Relaxed structures from a DFT study of Ti(CH3C(CH2)CH3)(CH3)Cl2 adsorbed on Al-terminated γ-TiAl(110)

They can include metastable forms and reference structures, such as a clean host or a free molecule. Learned potentials proposed many of the starting structures, and made any amorphous part.

A slab (Al48C5Cl2H11Ti37), relaxed in rev-vdW-DF2 with the first 48 atoms held:
103
Lattice="12.1905 0 0 -4.0635 11.2331 0 0 0 27.5" pbc="T T F"
Al 0 1.404 6
Al 4.064 1.404 6
Al 8.127 1.404 6
Al 0 4.212 6
Al 4.064 4.212 6
Al 8.127 4.212 6
Al 0 7.021 6
Al 4.064 7.021 6
Al 8.127 7.021 6
Al 0 9.829 6
Al 4.064 9.829 6
Al 8.127 9.829 6
Ti 2.032 0 7.404
Ti 6.095 0 7.404
Ti 10.159 0 7.404
Ti 2.032 2.808 7.404
Ti 6.095 2.808 7.404
Ti 10.159 2.808 7.404
Ti -2.032 5.617 7.404
Ti 2.032 5.617 7.404
Ti 6.095 5.617 7.404
Ti -2.032 8.425 7.404
Ti 2.032 8.425 7.404
Ti 6.095 8.425 7.404
Al 0 1.404 8.808
Al 4.064 1.404 8.808
Al 8.127 1.404 8.808
Al 0 4.212 8.808
Al 4.064 4.212 8.808
Al 8.127 4.212 8.808
Al 0 7.021 8.808
Al 4.064 7.021 8.808
Al 8.127 7.021 8.808
Al 0 9.829 8.808
Al 4.064 9.829 8.808
Al 8.127 9.829 8.808
Ti 2.032 0 10.212
Ti 6.095 0 10.212
Ti 10.159 0 10.212
Ti 2.032 2.808 10.212
Ti 6.095 2.808 10.212
Ti 10.159 2.808 10.212
Ti -2.032 5.617 10.212
Ti 2.032 5.617 10.212
Ti 6.095 5.617 10.212
Ti -2.032 8.425 10.212
Ti 2.032 8.425 10.212
Ti 6.095 8.425 10.212
Al 0.002 1.397 11.62
Al 4.057 1.411 11.619
Al 8.13 1.417 11.63
Al 8.129 4.214 11.638
Al 0.013 7.001 11.639
Al 4.051 7.005 11.636
Al 8.127 7.029 11.644
Al 0.002 9.828 11.614
Al 4.063 9.832 11.615
Al 8.126 9.815 11.642
Al 0.01 4.217 11.656
Al 4.053 4.216 11.653
Ti 6.102 0.012 13.005
Ti 6.079 2.832 13.05
Ti 2.035 8.416 12.995
Ti -2.022 11.219 13.027
Ti 6.078 11.223 13.033
Ti 2.02 2.815 13.078
Ti 10.186 2.82 13.057
Ti 6.113 5.626 13.053
Ti 10.14 5.62 13.057
Ti -1.976 8.403 13.067
Ti 6.034 8.405 13.073
Ti 2.04 5.577 13.164
Al -0.005 1.354 14.305
Al 4.069 1.381 14.313
Al 8.122 1.425 14.347
Al 0.035 9.842 14.328
Al 8.126 9.803 14.345
Al 4.032 9.854 14.334
Al 8.127 4.214 14.392
Al 8.129 7.029 14.388
Al 0.024 7.028 14.504
Al 4.032 7.037 14.514
Al -0.032 4.218 14.578
Al 4.073 4.194 14.586
Ti 2.006 5.296 16.128
H -0.413 3.103 16.509
H 1.759 1.839 16.621
C 4.231 4.202 16.649
C 0.102 4.056 16.728
H 5.203 4.721 16.698
Cl 0.364 7.166 16.777
Cl 3.597 7.196 16.786
H 4.386 3.137 16.881
H -0.618 4.748 17.184
C 1.354 3.798 17.483
H 3.659 4.609 17.499
C 1.762 2.347 17.599
H 2.767 2.235 18.033
H 1.061 1.801 18.261
H 1.557 5.671 18.663
C 1.519 4.573 18.786
H 2.435 4.268 19.315
H 0.656 4.388 19.455

A slab (Al48C5Cl2H11Ti37), relaxed in rev-vdW-DF2 with the first 48 atoms held:
103
Lattice="12.1905 0 0 -4.0635 11.2331 0 0 0 27.5" pbc="T T F"
Al 0 1.404 6
Al 4.064 1.404 6
Al 8.127 1.404 6
Al 0 4.212 6
Al 4.064 4.212 6
Al 8.127 4.212 6
Al 0 7.021 6
Al 4.064 7.021 6
Al 8.127 7.021 6
Al 0 9.829 6
Al 4.064 9.829 6
Al 8.127 9.829 6
Ti 2.032 0 7.404
Ti 6.095 0 7.404
Ti 10.159 0 7.404
Ti 2.032 2.808 7.404
Ti 6.095 2.808 7.404
Ti 10.159 2.808 7.404
Ti -2.032 5.617 7.404
Ti 2.032 5.617 7.404
Ti 6.095 5.617 7.404
Ti -2.032 8.425 7.404
Ti 2.032 8.425 7.404
Ti 6.095 8.425 7.404
Al 0 1.404 8.808
Al 4.064 1.404 8.808
Al 8.127 1.404 8.808
Al 0 4.212 8.808
Al 4.064 4.212 8.808
Al 8.127 4.212 8.808
Al 0 7.021 8.808
Al 4.064 7.021 8.808
Al 8.127 7.021 8.808
Al 0 9.829 8.808
Al 4.064 9.829 8.808
Al 8.127 9.829 8.808
Ti 2.032 0 10.212
Ti 6.095 0 10.212
Ti 10.159 0 10.212
Ti 2.032 2.808 10.212
Ti 6.095 2.808 10.212
Ti 10.159 2.808 10.212
Ti -2.032 5.617 10.212
Ti 2.032 5.617 10.212
Ti 6.095 5.617 10.212
Ti -2.032 8.425 10.212
Ti 2.032 8.425 10.212
Ti 6.095 8.425 10.212
Al -0.016 1.401 11.621
Al 4.07 1.396 11.628
Al 8.139 1.398 11.619
Al -0.007 4.213 11.621
Al 8.134 4.229 11.613
Al 0.004 7.028 11.621
Al 4.058 7.017 11.619
Al 8.126 7.033 11.642
Al 0.008 9.85 11.646
Al 4.06 9.836 11.631
Al 8.119 9.812 11.639
Al 4.065 4.195 11.653
Ti 1.985 2.775 13.002
Ti 6.166 2.793 12.997
Ti 10.141 2.81 13.045
Ti -2.017 5.638 13.032
Ti 2.028 5.613 13.018
Ti 6.082 5.622 13.031
Ti 2.031 8.446 13.02
Ti 6.111 11.22 13.043
Ti 6.148 0.021 13.135
Ti 6.032 8.435 13.075
Ti -1.979 8.455 13.075
Ti -2.105 11.227 13.051
Al 0.011 4.206 14.345
Al 8.125 4.255 14.324
Al 0.024 7.009 14.34
Al 4.038 6.995 14.33
Al 8.124 7.043 14.345
Al -0.028 1.406 14.383
Al 4.033 1.398 14.416
Al 8.111 9.81 14.387
Al 8.199 1.428 14.476
Al 4.037 4.2 14.519
Al 0.016 9.847 14.512
Al 4.074 9.822 14.512
Ti 5.952 0.135 15.831
C 4.1 3.337 16.447
C 4.293 1.794 16.477
H 1.922 3.187 16.678
H 6.221 3.896 16.659
C 0.243 9.941 16.654
H 3.37 1.314 16.85
Cl 7.72 1.596 16.768
Cl 3.389 9.6 16.756
H -0.847 10.061 16.785
H 0.52 8.904 16.895
C 2.782 3.695 17.143
C 5.252 4.064 17.148
H 2.584 4.78 17.112
H 5.077 5.153 17.175
H 5.061 1.557 17.254
H 0.675 10.555 17.477
H 2.822 3.391 18.208
H 5.341 3.711 18.195

A slab (Al48C5Cl2H11Ti37), relaxed in rev-vdW-DF2 with the first 48 atoms held:
103
Lattice="12.1905 0 0 -4.0635 11.2331 0 0 0 27.5" pbc="T T F"
Al 0 1.404 6
Al 4.064 1.404 6
Al 8.127 1.404 6
Al 0 4.212 6
Al 4.064 4.212 6
Al 8.127 4.212 6
Al 0 7.021 6
Al 4.064 7.021 6
Al 8.127 7.021 6
Al 0 9.829 6
Al 4.064 9.829 6
Al 8.127 9.829 6
Ti 2.032 0 7.404
Ti 6.095 0 7.404
Ti 10.159 0 7.404
Ti 2.032 2.808 7.404
Ti 6.095 2.808 7.404
Ti 10.159 2.808 7.404
Ti -2.032 5.617 7.404
Ti 2.032 5.617 7.404
Ti 6.095 5.617 7.404
Ti -2.032 8.425 7.404
Ti 2.032 8.425 7.404
Ti 6.095 8.425 7.404
Al 0 1.404 8.808
Al 4.064 1.404 8.808
Al 8.127 1.404 8.808
Al 0 4.212 8.808
Al 4.064 4.212 8.808
Al 8.127 4.212 8.808
Al 0 7.021 8.808
Al 4.064 7.021 8.808
Al 8.127 7.021 8.808
Al 0 9.829 8.808
Al 4.064 9.829 8.808
Al 8.127 9.829 8.808
Ti 2.032 0 10.212
Ti 6.095 0 10.212
Ti 10.159 0 10.212
Ti 2.032 2.808 10.212
Ti 6.095 2.808 10.212
Ti 10.159 2.808 10.212
Ti -2.032 5.617 10.212
Ti 2.032 5.617 10.212
Ti 6.095 5.617 10.212
Ti -2.032 8.425 10.212
Ti 2.032 8.425 10.212
Ti 6.095 8.425 10.212
Al 0 1.4 11.631
Al 4.064 1.403 11.623
Al 8.125 1.415 11.629
Al 0.009 4.205 11.624
Al 4.059 4.218 11.626
Al 8.124 4.224 11.649
Al 0.008 7.034 11.631
Al 4.063 7.018 11.641
Al 8.123 7.007 11.645
Al 0.002 9.824 11.635
Al 4.067 9.833 11.626
Al 8.121 9.819 11.63
Ti 6.089 0.017 13.03
Ti 2.043 2.804 13.041
Ti 10.171 2.82 13.041
Ti -1.949 5.618 13.045
Ti 2.002 5.62 13.036
Ti -2.033 11.22 13.027
Ti 6.101 11.231 13.044
Ti 6.09 2.84 13.057
Ti 6.04 5.623 13.143
Ti -2.047 8.404 13.063
Ti 2.064 8.425 13.058
Ti 6.093 8.401 13.067
Al 4.043 1.379 14.332
Al 8.123 1.422 14.338
Al 8.129 9.831 14.347
Al 4.048 9.868 14.331
Al 0.011 1.403 14.353
Al 0.025 4.202 14.376
Al 3.973 4.177 14.429
Al 8.179 4.224 14.371
Al 0.022 7.036 14.387
Al 0.006 9.82 14.351
Al 3.998 7.035 14.528
Al 8.2 7 14.462
Ti 5.953 5.698 15.814
C 4.443 7.203 16.647
Cl 4.802 3.904 16.811
Cl 7.695 6.993 16.833
H 3.353 7.32 16.79
H 4.921 8.177 16.819
H 9.349 2.564 16.922
H 4.735 6.53 17.484
C 8.624 2.958 17.637
H -1.276 4.225 17.592
H 7.656 2.454 17.702
H -2.051 5.744 18.118
C 8.937 3.988 18.439
C 10.269 4.675 18.359
H -1.398 4.631 19.328
H 7.013 4.002 19.435
H 7.832 5.591 19.369
C 7.988 4.506 19.481
H 8.409 4.355 20.489

A slab (Al48C5Cl2H11Ti37), relaxed in rev-vdW-DF2 with the first 48 atoms held:
103
Lattice="12.1905 0 0 -4.0635 11.2331 0 0 0 27.5" pbc="T T F"
Al 0 1.404 6
Al 4.064 1.404 6
Al 8.127 1.404 6
Al 0 4.212 6
Al 4.064 4.212 6
Al 8.127 4.212 6
Al 0 7.021 6
Al 4.064 7.021 6
Al 8.127 7.021 6
Al 0 9.829 6
Al 4.064 9.829 6
Al 8.127 9.829 6
Ti 2.032 0 7.404
Ti 6.095 0 7.404
Ti 10.159 0 7.404
Ti 2.032 2.808 7.404
Ti 6.095 2.808 7.404
Ti 10.159 2.808 7.404
Ti -2.032 5.617 7.404
Ti 2.032 5.617 7.404
Ti 6.095 5.617 7.404
Ti -2.032 8.425 7.404
Ti 2.032 8.425 7.404
Ti 6.095 8.425 7.404
Al 0 1.404 8.808
Al 4.064 1.404 8.808
Al 8.127 1.404 8.808
Al 0 4.212 8.808
Al 4.064 4.212 8.808
Al 8.127 4.212 8.808
Al 0 7.021 8.808
Al 4.064 7.021 8.808
Al 8.127 7.021 8.808
Al 0 9.829 8.808
Al 4.064 9.829 8.808
Al 8.127 9.829 8.808
Ti 2.032 0 10.212
Ti 6.095 0 10.212
Ti 10.159 0 10.212
Ti 2.032 2.808 10.212
Ti 6.095 2.808 10.212
Ti 10.159 2.808 10.212
Ti -2.032 5.617 10.212
Ti 2.032 5.617 10.212
Ti 6.095 5.617 10.212
Ti -2.032 8.425 10.212
Ti 2.032 8.425 10.212
Ti 6.095 8.425 10.212
Al 0.004 1.403 11.62
Al 4.059 1.408 11.614
Al 8.127 1.421 11.632
Al 0.013 4.223 11.638
Al 8.125 4.206 11.633
Al 0.011 7.011 11.638
Al 4.054 7.005 11.644
Al 8.123 7.029 11.637
Al 0.006 9.832 11.618
Al 4.061 9.827 11.618
Al 8.121 9.816 11.634
Al 4.066 4.214 11.652
Ti 6.111 0.013 13.018
Ti 10.211 2.824 13.039
Ti 10.136 5.625 13.027
Ti 2.035 8.4 13.035
Ti -2.058 11.231 13.026
Ti 6.096 11.231 13.018
Ti 2.027 2.82 13.07
Ti 6.072 2.826 13.082
Ti 6.124 5.626 13.057
Ti -1.999 8.416 13.053
Ti 6.041 8.397 13.071
Ti 2.037 5.606 13.174
Al -0.012 1.377 14.335
Al 4.035 1.36 14.292
Al 8.148 1.429 14.34
Al 8.115 9.804 14.344
Al 0.009 9.852 14.314
Al 4.065 9.865 14.323
Al 8.163 4.21 14.352
Al 8.134 7.024 14.378
Al -0.059 4.215 14.493
Al -0.055 7.046 14.486
Al 4.059 7.024 14.551
Al 4.101 4.159 14.655
Ti 2.082 5.662 15.891
C 3.614 7.297 16.643
C 4.898 3.647 16.667
C 3.48 4.072 16.74
H 5.84 5.628 16.695
H 3.126 8.28 16.706
H 4.416 1.517 16.849
H 6.164 1.874 16.771
H 2.805 3.212 16.833
Cl 0.328 4.094 16.785
Cl 0.458 7.334 16.774
H 4.697 7.445 16.803
H 6.956 4.269 16.912
C 5.194 2.244 17.141
C 5.939 4.63 17.14
H 3.294 6.737 17.546
H 3.276 4.783 17.58
H 5.876 4.734 18.243
H 5.229 2.233 18.25

A slab (Al48C5Cl2H11Ti37), relaxed in rev-vdW-DF2 with the first 48 atoms held:
103
Lattice="12.1905 0 0 -4.0635 11.2331 0 0 0 27.5" pbc="T T F"
Al 0 1.404 6
Al 4.064 1.404 6
Al 8.127 1.404 6
Al 0 4.212 6
Al 4.064 4.212 6
Al 8.127 4.212 6
Al 0 7.021 6
Al 4.064 7.021 6
Al 8.127 7.021 6
Al 0 9.829 6
Al 4.064 9.829 6
Al 8.127 9.829 6
Ti 2.032 0 7.404
Ti 6.095 0 7.404
Ti 10.159 0 7.404
Ti 2.032 2.808 7.404
Ti 6.095 2.808 7.404
Ti 10.159 2.808 7.404
Ti -2.032 5.617 7.404
Ti 2.032 5.617 7.404
Ti 6.095 5.617 7.404
Ti -2.032 8.425 7.404
Ti 2.032 8.425 7.404
Ti 6.095 8.425 7.404
Al 0 1.404 8.808
Al 4.064 1.404 8.808
Al 8.127 1.404 8.808
Al 0 4.212 8.808
Al 4.064 4.212 8.808
Al 8.127 4.212 8.808
Al 0 7.021 8.808
Al 4.064 7.021 8.808
Al 8.127 7.021 8.808
Al 0 9.829 8.808
Al 4.064 9.829 8.808
Al 8.127 9.829 8.808
Ti 2.032 0 10.212
Ti 6.095 0 10.212
Ti 10.159 0 10.212
Ti 2.032 2.808 10.212
Ti 6.095 2.808 10.212
Ti 10.159 2.808 10.212
Ti -2.032 5.617 10.212
Ti 2.032 5.617 10.212
Ti 6.095 5.617 10.212
Ti -2.032 8.425 10.212
Ti 2.032 8.425 10.212
Ti 6.095 8.425 10.212
Al -0.001 1.405 11.611
Al 4.066 1.387 11.647
Al 8.128 1.406 11.618
Al 0.001 4.222 11.624
Al 4.067 4.203 11.627
Al 8.121 4.221 11.622
Al 0.001 7.029 11.633
Al 4.067 7.017 11.634
Al 0.006 9.845 11.647
Al 4.077 9.812 11.645
Al 8.113 9.807 11.636
Al 8.118 7.028 11.66
Ti 2.016 2.791 13.03
Ti 6.097 2.796 13.039
Ti 10.173 2.825 13.004
Ti -2.038 5.645 13.049
Ti 2.031 5.621 13.029
Ti 2.018 8.444 13.048
Ti 6.091 11.225 12.981
Ti 6.093 5.623 13.091
Ti -2 8.439 13.058
Ti -2.098 11.209 13.074
Ti 2.116 11.213 13.1
Ti 6.074 8.373 13.15
Al -0.035 1.423 14.328
Al 4.058 1.376 14.349
Al 8.168 1.43 14.33
Al -0.001 4.23 14.346
Al 4.046 4.173 14.327
Al 8.143 4.198 14.312
Al 0.008 7.028 14.389
Al 0.013 9.844 14.39
Al 3.977 6.988 14.465
Al 8.097 9.839 14.478
Al 8.17 7.04 14.572
Al 4.19 9.823 14.642
Ti 6.137 8.156 16.086
H 8.666 6.073 16.547
H 6.38 4.886 16.669
C 8.127 7.019 16.748
C 4.495 9.963 16.714
Cl 4.008 6.947 16.751
Cl 7.592 10.08 16.75
H 4.849 10.995 16.855
H 3.423 9.902 16.974
H 8.844 7.774 17.095
H 4.975 9.379 17.529
C 6.938 6.794 17.587
C 6.499 5.344 17.665
H 7.263 4.756 18.212
H 5.546 5.231 18.198
C 6.861 7.487 18.937
H 7.221 8.525 18.92
H 5.833 7.476 19.334
H 7.491 6.942 19.669
